Relaxed structures: Pnnm NiSb2(010) on 4H SiC(11-20)

5 cells of NiSb2(010) on 2 of SiC(11-20), with [100] along [1-100]; the film is strained by +4.6% and +2.9% in the plane and −2.4% along its normal. The learned potential PET-MAD placed the film on the substrate, for up to three pairs of terminations. DFT then relaxed up to 6 Å on each side of the interface, with the rest of the substrate held and the rest of the film rigid, and the same atoms of each slab alone.

The strained slab of Pnnm NiSb2(010) alone (20 Ni and 40 Sb atoms), relaxed in r2SCAN+rVV10:
60
Lattice="5.3243 0 0 0 20.1256 0 0 0 24" pbc="T T F"
Sb 2.187 2.262 6.668
Sb 2.187 6.287 6.668
Sb 2.187 10.312 6.668
Sb 2.186 14.337 6.668
Sb 2.187 18.362 6.669
Ni 1.025 0.25 7.615
Ni 1.026 4.275 7.615
Ni 1.026 8.3 7.615
Ni 1.025 12.325 7.615
Ni 1.025 16.35 7.615
Sb 4.806 2.263 8.092
Sb 4.806 6.288 8.092
Sb 4.806 10.313 8.092
Sb 4.806 14.339 8.092
Sb 4.806 18.364 8.092
Sb 2.406 0.253 9.669
Sb 2.406 4.278 9.669
Sb 2.406 8.303 9.669
Sb 2.406 12.329 9.669
Sb 2.406 16.354 9.669
Ni 3.838 2.266 10.491
Ni 3.838 6.291 10.491
Ni 3.838 10.316 10.491
Ni 3.838 14.341 10.491
Ni 3.838 18.366 10.491
Sb 5.3 0.254 11.288
Sb 5.3 4.279 11.288
Sb 5.3 8.304 11.288
Sb 5.3 12.329 11.288
Sb 5.3 16.354 11.288
Sb 2.62 2.267 12.708
Sb 2.62 6.292 12.708
Sb 2.62 10.317 12.708
Sb 2.62 14.342 12.708
Sb 2.62 18.368 12.708
Ni 1.168 0.254 13.516
Ni 1.168 4.279 13.516
Ni 1.168 8.304 13.516
Ni 1.168 12.329 13.516
Ni 1.168 16.354 13.516
Sb 5.046 2.266 14.312
Sb 5.046 6.292 14.312
Sb 5.046 10.317 14.312
Sb 5.046 14.342 14.312
Sb 5.046 18.367 14.312
Sb 2.17 0.246 15.909
Sb 2.17 4.271 15.909
Sb 2.17 8.296 15.909
Sb 2.17 12.322 15.909
Sb 2.17 16.347 15.909
Ni 3.733 2.256 16.396
Ni 3.733 6.281 16.396
Ni 3.733 10.306 16.396
Ni 3.733 14.331 16.396
Ni 3.733 18.356 16.396
Sb 4.91 0.243 17.365
Sb 4.91 4.268 17.365
Sb 4.91 8.293 17.365
Sb 4.91 12.318 17.365
Sb 4.91 16.343 17.365
